Relaxed structures from a DFT study of these cases:
- the reaction O-H* + Hf(NEtMe)4 → O-Hf(NEtMe)3* + HNEtMe (Hf(NEtMe)4 = tetrakis(ethylmethylamido)hafnium) at a full inhibitor layer of (dimethylamino)trimethylsilane (bound by SiMe3(NMe2) + H* → SiC3H9* + C2H7N; 2.5 per nm²), less one molecule per cell, on amorphous HfO2 with 6.7 OH per nm²
- the reaction Hf(NEtMe)4 → HfC12H32N4(H)* (in which the surface's O-H bond parts, with what it took from the surface in brackets; Hf(NEtMe)4 = tetrakis(ethylmethylamido)hafnium) at a full inhibitor layer of (dimethylamino)trimethylsilane (bound by SiMe3(NMe2) + H* → SiC3H9* + C2H7N; 2.5 per nm²), less one molecule per cell, on amorphous HfO2 with 6.7 OH per nm²
- tetrakis(ethylmethylamido)hafnium adsorbed on a full inhibitor layer of (dimethylamino)trimethylsilane (bound by SiMe3(NMe2) + H* → SiC3H9* + C2H7N; 2.5 per nm²), less one molecule per cell, on amorphous HfO2 with 6.7 OH per nm²
- the reaction O-[C3H9Si]* + Hf(NEtMe)4 → O-Hf(NEtMe)3* + [C3H9Si]NEtMe (Hf(NEtMe)4 = tetrakis(ethylmethylamido)hafnium) at a full inhibitor layer of (dimethylamino)trimethylsilane (bound by SiMe3(NMe2) + H* → SiC3H9* + C2H7N; 2.5 per nm²), less one molecule per cell, on amorphous HfO2 with 6.7 OH per nm²
- the reaction O-[C3H9Si]* + Hf(NEtMe)4 → O-Hf(NEtMe)3* + [C3H9Si]NEtMe (Hf(NEtMe)4 = tetrakis(ethylmethylamido)hafnium) at a full inhibitor layer of (dimethylamino)trimethylsilane (bound by SiMe3(NMe2) + H* → SiC3H9* + C2H7N; 2.5 per nm²) on amorphous HfO2 with 6.7 OH per nm²
- the reaction Hf(NEtMe)4 → HfC12H32N4(H)* (in which the surface's O-H bond parts, with what it took from the surface in brackets; Hf(NEtMe)4 = tetrakis(ethylmethylamido)hafnium) at a full inhibitor layer of (dimethylamino)trimethylsilane (bound by SiMe3(NMe2) + H* → SiC3H9* + C2H7N; 2.5 per nm²) on amorphous HfO2 with 6.7 OH per nm²
- the reaction O-H* + Hf(NEtMe)4 → O-Hf(NEtMe)3* + HNEtMe (Hf(NEtMe)4 = tetrakis(ethylmethylamido)hafnium) at a full inhibitor layer of (dimethylamino)trimethylsilane (bound by SiMe3(NMe2) + H* → SiC3H9* + C2H7N; 2.5 per nm²) on amorphous HfO2 with 6.7 OH per nm²
- tetrakis(ethylmethylamido)hafnium adsorbed on a full inhibitor layer of (dimethylamino)trimethylsilane (bound by SiMe3(NMe2) + H* → SiC3H9* + C2H7N; 2.5 per nm²) on amorphous HfO2 with 6.7 OH per nm²

They can include metastable forms and reference structures, such as a clean host or a free molecule. Learned potentials proposed many of the starting structures, and made any amorphous part.

A slab (C21H70Hf29N4O63Si3), relaxed in r2SCAN+rVV10 with the first 49 atoms held:
190
Lattice="11.0452 0 0 -0.3012 10.8186 0 0 0 35" pbc="T T F"
H 3.936 6.808 6
O 4.147 7.473 6.655
H 0.503 1.544 7.021
H 2.618 3.776 7.005
O 1.034 0.885 7.479
O 1.971 3.436 7.627
H 6.892 8.544 7.691
O 1.544 9.102 7.869
O 9.528 8.735 8.066
Hf 3.057 7.979 8.209
H 4.377 10.627 8.22
O 2.018 6.307 8.3
O 4.565 9.685 8.311
O 6.901 8.257 8.61
Hf -0.088 9.996 8.559
O 10.165 4.413 8.75
Hf 2.333 1.742 8.914
O 4.261 1.958 8.916
Hf 1.026 4.792 8.981
H 6.879 6.044 8.958
O 9.872 0.572 9.287
O 6.962 5.309 9.578
O 7.571 2.533 9.751
Hf 8.725 8.243 9.782
O 1.72 0.124 9.932
Hf 5.617 9.168 10.042
O 1.548 3.061 10.13
Hf 8.717 4.309 10.109
O 3.958 7.954 10.117
Hf 5.618 2.347 10.356
O 9.403 6.454 10.389
O 10.53 9.066 10.431
O 5.564 0.263 10.567
Hf 8.797 1.012 10.78
O 7.66 9.826 10.836
O 0.983 5.385 10.872
O 5.046 4.194 10.951
O 6.887 7.56 10.973
O 9.74 2.813 11.216
Hf 6.206 5.764 11.69
O 1.466 8.172 11.661
Hf 0.733 10.249 11.7
Hf -0.152 6.857 11.828
Hf 0.517 3.438 11.92
O 7.726 4.499 11.956
O 4.279 2.079 12.061
O 6.846 1.814 12.203
Hf 3.387 7.977 12.179
O 5.192 9.052 12.168
O 9.988 0.178 12.251
O 1.01 1.502 12.351
O 4.182 6.128 12.354
Hf 5.173 0.304 12.636
O 10.286 5.046 12.609
O 2.789 10.191 12.576
Hf 7.388 8.697 12.74
Hf 4.041 3.947 12.812
O 9.407 8.108 12.786
O 2.071 4.041 13.156
O 6.72 10.474 13.442
O 6.757 6.888 13.479
Hf 7.479 3.169 13.584
O 5.796 4.328 13.614
O 0.451 9.912 13.735
O 0.364 6.892 13.939
Hf 10.803 1.079 13.989
O 8.867 1.756 14.247
O -0.05 3.169 14.227
O 2.987 8.085 14.245
Hf 10.202 5.169 14.597
O 4.223 10.798 14.559
Hf 10.136 8.609 14.744
O 3.86 2.767 14.796
O 7.936 8.798 14.83
Hf 2.259 10.066 14.758
O 6.502 1.878 14.938
O 8.271 4.683 14.855
Hf 7.901 0.178 15.098
O 1.563 1.237 15.083
Hf 1.874 3.375 15.12
H 5.693 4.865 15.052
O 3.182 5.181 15.256
Hf 7.363 6.707 15.392
Hf 1.901 6.807 15.398
O 9.618 10.549 15.389
O 9.416 6.865 15.619
O 0.723 5.057 15.839
Hf 4.83 1.46 15.893
O 0.988 8.637 15.883
O 5.805 5.32 15.953
O 3.394 0.002 16.702
O 6.649 0.086 16.79
O 6.413 7.709 16.825
H 6.329 8.668 16.809
H 9.305 1.728 17.058
Hf 4.168 4.878 17.091
H 0.468 0.93 17.24
H 7.898 2.784 17.23
O 2.506 3.384 17.188
O 2.946 6.649 17.245
H 2.681 0.273 17.289
O 5.088 2.912 17.425
C 8.482 2.007 17.727
H 8.029 6.121 17.693
H 6.903 4.773 17.927
H 3.046 7.293 17.948
H 9.108 9.892 17.946
H 10.669 4.05 18.123
Si 7.444 0.526 18.186
C 0.815 1.146 18.252
H 5.564 2.868 18.258
H 8.623 4.579 18.272
C 7.774 5.265 18.34
Si 1.682 2.793 18.503
H 1.415 0.296 18.59
H 8.95 2.443 18.613
H 9.996 6.567 18.571
H 7.758 9.001 18.65
H 1.956 9.113 18.715
H 4.537 9.335 18.7
C 8.281 9.96 18.66
H 10.983 1.148 18.906
C 0.364 4.019 18.925
H 5.08 7.702 18.873
H 0.741 5.035 19.031
O 4.708 5.346 18.955
H 1.426 7.509 19.147
H 5.188 0.668 19.17
C 6.189 0.931 19.515
H 9.312 7.874 19.532
C 4.795 8.586 19.457
C 9.763 6.887 19.588
C 1.782 8.448 19.567
H 3.46 1.615 19.722
N 7.562 5.694 19.703
H 8.716 10.115 19.651
H 6.188 1.982 19.819
H 10.898 3.732 19.847
C 2.883 2.525 19.894
H 3.593 3.346 19.992
H 5.681 8.943 19.979
H 2.297 5.781 20.142
H 10.701 6.979 20.127
H 0.953 8.871 20.139
C 8.861 5.912 20.327
H 6.381 0.355 20.419
H 9.38 4.945 20.404
Si 3.341 8.372 20.604
H 8.102 2.935 20.724
Hf 5.744 5.776 20.663
H 7.454 8.44 20.668
H 2.351 2.399 20.841
C 2.472 5.792 21.216
H 3.177 10.73 21.233
H 8.716 6.267 21.345
H 2.89 4.811 21.458
N 3.507 6.814 21.497
H 0.411 5.284 21.586
C 7.989 2.759 21.796
C 7.429 8.311 21.75
C 3.205 9.798 21.805
H 7.483 1.804 21.942
N 5.876 4.139 21.907
H 0.782 6.974 21.927
H 5.11 2.146 22.026
C 1.17 5.954 21.992
H 8.478 8.111 22.045
N 6.596 7.168 22.065
H 6.028 9.934 22.146
H 7.727 10.426 22.091
H 8.987 2.68 22.238
H 3.921 3.42 22.229
H 7.813 4.82 22.308
C 4.955 3.156 22.437
C 7.224 3.911 22.432
C 7.043 9.635 22.411
H 2.27 9.735 22.368
H 4.022 9.878 22.521
H 1.298 5.709 23.046
C 3.653 6.986 22.957
H 4.477 7.659 23.159
H 3.884 6.019 23.415
H 2.745 7.38 23.422
H 5.06 3.079 23.53
H 7.155 3.743 23.518
C 6.742 6.854 23.476
H 7.101 9.579 23.5
H 6.211 5.939 23.733
H 7.806 6.711 23.743
H 6.366 7.644 24.145

A slab (C15H53Hf29N3O63Si2), relaxed in r2SCAN+rVV10 with the first 49 atoms held:
165
Lattice="11.0452 0 0 -0.3012 10.8186 0 0 0 35" pbc="T T F"
H 3.936 6.808 6
O 4.147 7.473 6.655
H 0.503 1.544 7.021
H 2.618 3.776 7.005
O 1.034 0.885 7.479
O 1.971 3.436 7.627
H 6.892 8.544 7.691
O 1.544 9.102 7.869
O 9.528 8.735 8.066
Hf 3.057 7.979 8.209
H 4.377 10.627 8.22
O 2.018 6.307 8.3
O 4.565 9.685 8.311
O 6.901 8.257 8.61
Hf -0.088 9.996 8.559
O 10.165 4.413 8.75
Hf 2.333 1.742 8.914
O 4.261 1.958 8.916
Hf 1.026 4.792 8.981
H 6.879 6.044 8.958
O 9.872 0.572 9.287
O 6.962 5.309 9.578
O 7.571 2.533 9.751
Hf 8.725 8.243 9.782
O 1.72 0.124 9.932
Hf 5.617 9.168 10.042
O 1.548 3.061 10.13
Hf 8.717 4.309 10.109
O 3.958 7.954 10.117
Hf 5.618 2.347 10.356
O 9.403 6.454 10.389
O 10.53 9.066 10.431
O 5.564 0.263 10.567
Hf 8.797 1.012 10.78
O 7.66 9.826 10.836
O 0.983 5.385 10.872
O 5.046 4.194 10.951
O 6.887 7.56 10.973
O 9.74 2.813 11.216
Hf 6.206 5.764 11.69
O 1.466 8.172 11.661
Hf 0.733 10.249 11.7
Hf -0.152 6.857 11.828
Hf 0.517 3.438 11.92
O 7.726 4.499 11.956
O 4.279 2.079 12.061
O 6.846 1.814 12.203
Hf 3.387 7.977 12.179
O 5.192 9.052 12.168
O 9.986 0.174 12.244
O 1.004 1.495 12.348
O 4.178 6.127 12.346
O 10.285 5.044 12.6
O 2.793 10.201 12.583
Hf 5.18 0.308 12.65
Hf 4.031 3.956 12.818
O 9.403 8.112 12.815
Hf 7.385 8.688 12.751
O 2.063 3.987 13.156
O 6.77 6.88 13.473
O 6.73 10.459 13.463
Hf 7.481 3.158 13.565
O 5.804 4.328 13.591
O 0.451 9.913 13.732
O 0.378 6.874 13.926
Hf 10.795 1.072 13.98
O 8.856 1.745 14.245
O -0.064 3.161 14.221
O 2.995 8.099 14.247
Hf 10.233 5.154 14.589
O 4.241 10.79 14.576
O 3.868 2.785 14.842
O 8.279 4.717 14.835
Hf 10.154 8.613 14.761
Hf 2.265 10.074 14.76
O 6.473 1.863 14.866
H 5.737 4.958 14.91
O 7.892 8.758 14.909
Hf 7.889 0.192 15.128
O 1.543 1.24 15.085
Hf 1.867 3.35 15.137
O 3.192 5.215 15.116
Hf 7.446 6.671 15.38
Hf 1.904 6.803 15.386
O 9.6 10.534 15.37
O 9.477 6.849 15.626
O 0.744 5.032 15.835
O 5.833 5.413 15.827
Hf 4.855 1.46 15.923
O 0.985 8.647 15.865
O 3.383 0.034 16.678
H 9.639 1.801 16.772
O 6.772 0.365 16.92
H 8.333 2.986 16.914
Hf 4.203 4.855 16.922
O 2.557 3.408 17.194
O 2.873 6.559 17.223
O 6.783 7.425 17.196
H 2.714 0.239 17.34
C 8.886 2.209 17.449
O 5.173 2.961 17.354
H 7.198 8.277 17.381
H 0.655 1.098 17.494
H 9.337 5.378 17.866
H 8.945 9.8 17.938
H 2.89 7.082 18.028
H 4.682 8.698 18.008
H 5.722 2.991 18.142
Si 7.744 0.909 18.171
H 9.432 2.689 18.264
H 7.712 4.856 18.275
C 0.981 1.326 18.511
H -0.043 6.768 18.489
O 4.987 5.517 18.551
H 10.267 8.363 18.552
Si 1.986 2.906 18.68
H 0.226 4.62 18.663
C 8.644 5.256 18.716
H 2.418 9.18 18.667
C 8.401 10.258 18.769
H 1.541 0.464 18.889
H 4.773 10.202 18.888
C 4.57 9.125 19.011
H 0.087 1.39 19.134
C 10.634 7.541 19.164
H 7.722 9.514 19.201
C 0.972 4.288 19.385
H 9.045 4.459 19.363
N 8.385 6.47 19.446
Hf 6.342 6.676 19.437
H 3.916 1.623 19.547
C 3.12 8.95 19.474
H 9.143 10.52 19.526
C 6.892 1.705 19.634
H 6.784 2.794 19.577
H 1.606 5.148 19.62
H 0.441 7.905 19.746
H 2.95 7.917 19.801
H 5.928 1.275 19.9
C 3.384 2.527 19.851
H 4.101 3.346 19.949
N 5.549 8.512 19.891
C 9.548 7.014 20.104
H 0.46 3.991 20.304
H 2.872 9.587 20.326
H 7.556 1.531 20.487
H 2.959 2.336 20.843
H 10.005 6.252 20.761
H 9.22 7.827 20.762
H 4.072 6.267 21.136
H 5.922 10.194 21.124
C 5.623 9.137 21.195
N 6.126 5.87 21.319
H 4.668 9.108 21.738
H 8.099 5.567 21.844
C 4.774 5.819 21.845
H 6.36 8.623 21.816
H 6.889 3.338 22.026
H 4.422 4.796 22.037
C 7.113 5.475 22.304
C 6.943 4.056 22.847
H 4.688 6.378 22.792
H 7.094 6.174 23.161
H 6.036 3.953 23.444
H 7.789 3.79 23.485

A molecule (C6H17NSi), relaxed in r2SCAN+rVV10:
25
C6H17NSi
Si 0.026 0.682 -0.751
C -1.435 0.625 -1.924
H -2.291 1.161 -1.509
H -1.186 1.081 -2.886
H -1.755 -0.4 -2.125
C 1.462 -0.175 -1.599
H 1.677 0.28 -2.569
H 1.247 -1.232 -1.779
H 2.369 -0.122 -0.994
C 0.475 2.462 -0.406
H -0.36 3.023 0.02
H 0.752 2.952 -1.342
H 1.324 2.549 0.274
C 0.426 -2.4 1.344
C -0.666 -1.521 0.742
N -0.357 -0.102 0.738
C -0.338 0.507 2.049
H 1.365 -2.268 0.803
H 0.601 -2.157 2.392
H 0.144 -3.454 1.293
H -1.609 -1.689 1.286
H -0.852 -1.84 -0.289
H -0.237 1.588 1.967
H -1.272 0.301 2.589
H 0.488 0.149 2.678

A slab (C18H62Hf29N4O63Si2), relaxed in r2SCAN+rVV10 with the first 49 atoms held:
178
Lattice="11.0452 0 0 -0.3012 10.8186 0 0 0 32.5" pbc="T T F"
H 3.936 6.808 6
O 4.147 7.473 6.655
H 0.503 1.544 7.021
H 2.618 3.776 7.005
O 1.034 0.885 7.479
O 1.971 3.436 7.627
H 6.892 8.544 7.691
O 1.544 9.102 7.869
O 9.528 8.735 8.066
Hf 3.057 7.979 8.209
H 4.377 10.627 8.22
O 2.018 6.307 8.3
O 4.565 9.685 8.312
O 6.901 8.257 8.61
Hf -0.088 9.996 8.559
O 10.165 4.413 8.75
Hf 2.333 1.742 8.914
O 4.261 1.958 8.916
Hf 1.026 4.792 8.981
H 6.879 6.044 8.958
O 9.872 0.572 9.287
O 6.962 5.309 9.578
O 7.571 2.533 9.751
Hf 8.725 8.243 9.782
O 1.72 0.124 9.932
Hf 5.617 9.168 10.042
O 1.548 3.061 10.13
Hf 8.717 4.309 10.109
O 3.958 7.954 10.117
Hf 5.618 2.347 10.356
O 9.403 6.454 10.389
O 10.53 9.066 10.431
O 5.564 0.263 10.567
Hf 8.797 1.012 10.78
O 7.66 9.826 10.836
O 0.983 5.385 10.872
O 5.046 4.194 10.951
O 6.887 7.56 10.973
O 9.74 2.813 11.216
Hf 6.206 5.764 11.69
O 1.466 8.172 11.661
Hf 0.733 10.249 11.7
Hf -0.152 6.857 11.828
Hf 0.517 3.438 11.92
O 7.726 4.499 11.956
O 4.279 2.079 12.061
O 6.846 1.814 12.203
Hf 3.387 7.977 12.179
O 5.192 9.052 12.168
O 9.96 0.168 12.262
O 0.986 1.481 12.344
O 4.176 6.112 12.338
O 2.794 10.172 12.539
Hf 5.157 0.3 12.629
O 10.297 5.039 12.597
Hf 7.387 8.704 12.742
Hf 4.034 3.994 12.783
O 9.403 8.094 12.784
O 2.09 3.888 13.157
O 6.739 6.886 13.468
O 6.693 10.464 13.487
Hf 7.481 3.128 13.613
O 5.782 4.258 13.62
O 0.452 9.905 13.73
O 0.375 6.887 13.919
Hf 10.794 1.068 13.994
O -0.067 3.162 14.232
O 3.011 8.107 14.237
O 8.866 1.733 14.264
O 4.419 0.155 14.51
Hf 10.219 5.163 14.58
Hf 10.155 8.593 14.749
O 8.273 4.704 14.804
O 7.949 8.767 14.829
Hf 2.251 10.076 14.755
H 5.789 4.856 14.965
O 3.2 5.182 15.048
Hf 7.916 0.132 15.141
O 1.567 1.231 15.092
O 6.571 1.87 15.101
O 3.909 2.852 15.247
Hf 1.861 3.341 15.157
Hf 7.399 6.692 15.364
Hf 1.933 6.798 15.38
O 9.637 10.524 15.383
O 9.438 6.842 15.633
O 0.754 5.076 15.792
O 5.872 5.295 15.886
O 0.987 8.613 15.87
Hf 4.924 1.316 16.069
O 3.15 10.619 16.687
O 6.208 10.671 16.662
Hf 4.173 4.64 16.835
O 6.509 7.74 16.844
H 6.097 9.726 16.896
O 3.022 6.487 17.149
O 2.331 3.548 17.249
H 10.313 2.811 17.253
H 5.892 7.238 17.391
H 2.598 10.626 17.474
O 4.986 2.737 17.626
H 8.633 9.378 17.658
H 10.345 4.44 17.946
H 3.108 6.94 17.991
H 9.04 0.271 18.133
H 1.256 0.751 18.057
C 10.605 3.397 18.133
H 0.359 6.472 18.159
H 10.157 10.057 18.257
C 9.072 10.071 18.395
H 5.448 2.807 18.465
Si 1.371 3.156 18.54
O 4.942 5.34 18.544
H 1.656 8.547 18.494
H 10.307 7.78 18.552
C 1.605 1.345 18.909
H 8.092 5.275 18.898
H 9.999 3.034 18.971
H 7.599 6.97 18.952
C 0.075 7.168 18.951
H 2.66 1.126 19.099
H 6.814 9.059 19.097
H 7.096 0.777 19.181
C 1.266 8.009 19.377
C 7.575 6.028 19.503
H 2.076 7.338 19.723
N 8.707 9.689 19.743
H 1.039 1.026 19.788
H 1.826 5.243 19.806
H 10.729 6.577 19.786
Si 5.841 5.458 19.899
C 7.265 9.615 19.933
C 1.892 4.173 20.011
H 5.799 0.043 20.126
C 6.886 0.159 20.057
H 2.786 9.966 20.129
H 6.671 3.117 20.169
H 2.928 3.952 20.28
H 8.158 6.173 20.418
N 0.96 8.947 20.439
H 4.87 7.631 20.557
C 6.005 3.78 20.731
H 7.052 9.028 20.835
H 7.231 0.688 20.948
H 9.635 1.295 20.855
H 5.051 3.266 20.876
H 1.264 3.957 20.879
C 2.17 9.561 20.947
C 4.982 6.658 21.046
Hf 10.112 9.228 21.154
H 3.98 6.3 21.302
H 9.907 4.982 21.383
H 2.797 8.836 21.488
H 1.937 10.387 21.622
H 6.462 3.893 21.719
C 10.083 1.382 21.846
H 10.912 2.106 21.784
H 5.528 6.819 21.979
N 10.545 0.088 22.322
H 0.453 6.698 22.253
N 9.644 7.628 22.341
H 9.33 1.821 22.52
C 10.024 5.145 22.457
H 10.729 4.403 22.84
C 10.533 6.556 22.752
H 7.724 6.818 22.814
H 9.06 4.956 22.934
H 7.848 8.575 22.89
C 8.398 7.645 23.079
H 0.978 0.929 23.542
C 0.121 0.237 23.626
H 0.988 9.223 23.578
H 10.729 6.635 23.836
H 8.571 7.592 24.166
C 0.292 9.749 24.238
H 10.463 0.725 24.321
H 10.499 9.082 24.439
H 0.811 9.943 25.179

A slab (C18H62Hf29N4O63Si2), relaxed in r2SCAN+rVV10 with the first 49 atoms held:
178
Lattice="11.0452 0 0 -0.3012 10.8186 0 0 0 32.5" pbc="T T F"
H 3.936 6.808 6
O 4.147 7.473 6.655
H 0.503 1.544 7.021
H 2.618 3.776 7.005
O 1.034 0.885 7.479
O 1.971 3.436 7.627
H 6.892 8.544 7.691
O 1.544 9.102 7.869
O 9.528 8.735 8.066
Hf 3.057 7.979 8.209
H 4.377 10.627 8.22
O 2.018 6.307 8.3
O 4.565 9.685 8.312
O 6.901 8.257 8.61
Hf -0.088 9.996 8.559
O 10.165 4.413 8.75
Hf 2.333 1.742 8.914
O 4.261 1.958 8.916
Hf 1.026 4.792 8.981
H 6.879 6.044 8.958
O 9.872 0.572 9.287
O 6.962 5.309 9.578
O 7.571 2.533 9.751
Hf 8.725 8.243 9.782
O 1.72 0.124 9.932
Hf 5.617 9.168 10.042
O 1.548 3.061 10.13
Hf 8.717 4.309 10.109
O 3.958 7.954 10.117
Hf 5.618 2.347 10.356
O 9.403 6.454 10.389
O 10.53 9.066 10.431
O 5.564 0.263 10.567
Hf 8.797 1.012 10.78
O 7.66 9.826 10.836
O 0.983 5.385 10.872
O 5.046 4.194 10.951
O 6.887 7.56 10.973
O 9.74 2.813 11.216
Hf 6.206 5.764 11.69
O 1.466 8.172 11.661
Hf 0.733 10.249 11.7
Hf -0.152 6.857 11.828
Hf 0.517 3.438 11.92
O 7.726 4.499 11.956
O 4.279 2.079 12.061
O 6.846 1.814 12.203
Hf 3.387 7.977 12.179
O 5.192 9.052 12.168
O 9.959 0.167 12.264
O 0.984 1.48 12.344
O 4.177 6.112 12.34
O 2.792 10.173 12.54
Hf 5.158 0.3 12.628
O 10.298 5.039 12.598
Hf 7.386 8.703 12.742
Hf 4.036 3.993 12.786
O 9.403 8.093 12.786
O 2.09 3.887 13.156
O 6.741 6.886 13.47
O 6.695 10.464 13.485
Hf 7.482 3.129 13.611
O 5.784 4.261 13.622
O 0.45 9.905 13.731
O 0.376 6.887 13.92
Hf 10.793 1.067 13.994
O -0.068 3.161 14.232
O 3.012 8.108 14.236
O 8.866 1.733 14.263
O 4.423 0.143 14.51
Hf 10.22 5.162 14.581
Hf 10.155 8.594 14.749
O 8.275 4.704 14.806
O 7.95 8.768 14.83
Hf 2.249 10.076 14.755
H 5.796 4.855 14.968
O 3.202 5.182 15.043
Hf 7.915 0.134 15.138
O 1.567 1.23 15.092
O 6.569 1.869 15.094
O 3.91 2.852 15.234
Hf 1.86 3.339 15.154
Hf 7.402 6.694 15.367
Hf 1.935 6.799 15.378
O 9.635 10.525 15.39
O 9.44 6.843 15.633
O 0.758 5.075 15.791
O 5.878 5.293 15.891
O 0.99 8.615 15.868
Hf 4.921 1.316 16.061
O 3.145 10.63 16.688
O 6.211 10.677 16.664
Hf 4.172 4.639 16.829
O 6.518 7.742 16.851
H 6.1 9.733 16.904
O 3.032 6.489 17.142
H 10.345 2.794 17.24
O 2.339 3.545 17.246
H 5.9 7.246 17.403
H 2.59 10.651 17.473
O 4.989 2.735 17.613
H 8.667 9.411 17.716
H 10.364 4.426 17.925
H 3.126 6.939 17.985
C 10.624 3.385 18.121
H 0.36 6.534 18.121
H 8.889 0.297 18.222
H 1.27 0.742 18.179
H 10.107 10.23 18.334
H 7.952 5.121 18.374
H 5.425 2.786 18.467
Si 1.388 3.173 18.548
H 10.346 7.883 18.488
H 1.7 8.602 18.473
C 9.024 10.133 18.468
O 4.919 5.331 18.558
H 7.793 6.792 18.935
C 0.087 7.248 18.901
C 1.655 1.381 18.98
H 10.007 3.028 18.952
H 2.719 1.173 19.13
H 6.822 0.493 19.245
C 7.684 5.748 19.233
H 6.902 8.824 19.159
C 1.295 8.055 19.343
H 1.828 5.301 19.746
H 10.715 6.681 19.739
H 2.09 7.36 19.675
Si 5.962 5.304 19.808
N 8.697 9.687 19.808
H 1.133 1.11 19.904
H 6.71 2.904 19.948
C 1.875 4.241 19.995
H 8.415 5.546 20.02
C 7.28 9.424 20
C 6.428 10.685 20.134
H 2.848 10.006 20.245
H 5.371 10.425 20.245
H 2.897 4.023 20.315
N 1.011 8.961 20.436
C 6.097 3.579 20.555
H 5.13 3.1 20.737
H 5.158 7.464 20.708
H 9.249 1.524 20.817
H 1.211 4.065 20.846
H 7.159 8.81 20.899
H 7.031 0.451 21.006
C 2.24 9.482 20.999
C 5.328 6.468 21.124
Hf 10.218 9.518 21.147
H 2.865 8.674 21.413
H 10.516 2.58 21.451
H 6.606 3.643 21.522
H 4.375 6.111 21.525
C 9.871 1.722 21.692
H 9.829 5.552 21.719
H 2.038 10.194 21.802
H 6.028 6.569 21.958
N 10.622 0.536 22.05
H 2.102 1.566 22.396
H 9.206 2.044 22.511
H 0.482 7.087 22.646
N 9.776 8.2 22.633
C 9.894 5.704 22.798
H 1.009 2.753 23.108
C 10.534 7.056 23.106
H 8.135 9.427 23.101
C 1.424 1.751 23.233
H 10.489 4.89 23.221
H 8.886 5.628 23.213
C 0.323 0.694 23.289
H 7.816 7.71 23.335
C 8.592 8.483 23.423
H 0.466 10.544 23.553
H 10.68 0.944 24.115
H 2.005 1.749 24.158
H 10.686 7.141 24.195
H 8.835 8.591 24.49

A slab (C6H30Hf28O63Si2), relaxed in r2SCAN+rVV10 with the first 49 atoms held:
129
Lattice="11.0452 0 0 -0.3012 10.8186 0 0 0 30" pbc="T T F"
H 3.936 6.808 6
O 4.147 7.473 6.655
H 0.503 1.544 7.021
H 2.618 3.776 7.005
O 1.034 0.885 7.479
O 1.971 3.436 7.627
H 6.892 8.544 7.691
O 1.544 9.102 7.87
O 9.528 8.735 8.066
Hf 3.057 7.979 8.209
H 4.377 10.627 8.22
O 2.018 6.307 8.3
O 4.565 9.685 8.312
O 6.901 8.257 8.61
Hf -0.088 9.996 8.559
O 10.165 4.413 8.75
Hf 2.333 1.742 8.914
O 4.261 1.958 8.916
Hf 1.026 4.792 8.981
H 6.879 6.044 8.958
O 9.872 0.572 9.287
O 6.962 5.309 9.578
O 7.571 2.533 9.751
Hf 8.725 8.243 9.782
O 1.72 0.124 9.932
Hf 5.617 9.168 10.042
O 1.548 3.061 10.13
Hf 8.717 4.309 10.109
O 3.958 7.954 10.117
Hf 5.618 2.347 10.356
O 9.403 6.454 10.389
O 10.53 9.066 10.431
O 5.564 0.263 10.567
Hf 8.797 1.012 10.78
O 7.66 9.826 10.836
O 0.983 5.385 10.872
O 5.046 4.194 10.951
O 6.887 7.56 10.973
O 9.74 2.813 11.216
Hf 6.206 5.764 11.69
O 1.466 8.172 11.661
Hf 0.733 10.249 11.7
Hf -0.152 6.857 11.828
Hf 0.517 3.438 11.92
O 7.726 4.499 11.956
O 4.279 2.079 12.061
O 6.846 1.814 12.203
Hf 3.387 7.977 12.179
O 5.192 9.052 12.168
O 9.965 0.175 12.262
O 0.995 1.49 12.348
O 4.181 6.121 12.349
O 2.787 10.185 12.549
Hf 5.163 0.299 12.628
O 10.291 5.044 12.601
Hf 7.388 8.704 12.741
Hf 4.043 3.96 12.818
O 9.409 8.103 12.789
O 2.077 3.978 13.154
O 6.753 6.896 13.473
O 6.703 10.47 13.481
Hf 7.494 3.149 13.592
O 5.811 4.307 13.606
O 0.446 9.913 13.731
O 0.379 6.886 13.925
Hf 10.788 1.071 13.994
O -0.06 3.164 14.214
O 3 8.111 14.242
O 8.863 1.743 14.273
O 4.466 0.068 14.525
Hf 10.229 5.163 14.585
Hf 10.147 8.612 14.75
O 8.29 4.706 14.823
O 7.948 8.78 14.833
Hf 2.25 10.081 14.753
O 3.887 2.815 14.921
H 5.796 4.888 14.934
O 6.548 1.899 15.046
Hf 7.902 0.152 15.141
O 1.562 1.238 15.078
Hf 1.871 3.341 15.119
O 3.217 5.232 15.105
Hf 7.424 6.714 15.375
Hf 1.905 6.821 15.38
O 9.623 10.536 15.4
O 9.462 6.854 15.63
O 0.76 5.05 15.815
O 5.88 5.333 15.861
O 0.989 8.638 15.87
Hf 4.868 1.412 15.966
O 3.095 10.757 16.688
O 6.21 10.804 16.692
Hf 4.192 4.817 16.866
O 6.609 7.723 16.911
H 6.078 9.888 16.995
O 2.515 3.48 17.183
O 2.953 6.569 17.196
H 0.127 1.483 17.348
H 10.393 3.077 17.272
H 2.769 0.038 17.409
O 5.102 2.914 17.476
H 5.994 7.247 17.485
C -0.059 2.408 17.903
H 5.97 3.006 17.88
H 7.717 4.254 17.88
H 3.046 7.071 18.008
H 8.271 5.878 18.266
Si 1.523 3.209 18.494
O 5.007 5.589 18.53
C 7.835 4.972 18.698
H 0.675 5.521 18.678
H 10.365 2.15 18.767
H 2.533 1.055 19.271
H 8.576 4.56 19.388
C 1.166 4.821 19.356
Si 6.234 5.385 19.597
C 2.408 2.063 19.672
H 2.086 5.285 19.723
H 3.403 2.445 19.908
H 6.733 7.788 19.873
H 0.512 4.659 20.217
H 5.763 3.025 20.267
H 1.853 1.971 20.609
C 6.482 6.968 20.55
C 5.812 3.992 20.773
H 5.577 7.244 21.096
H 4.841 4.163 21.244
H 7.295 6.876 21.275
H 6.555 3.907 21.57
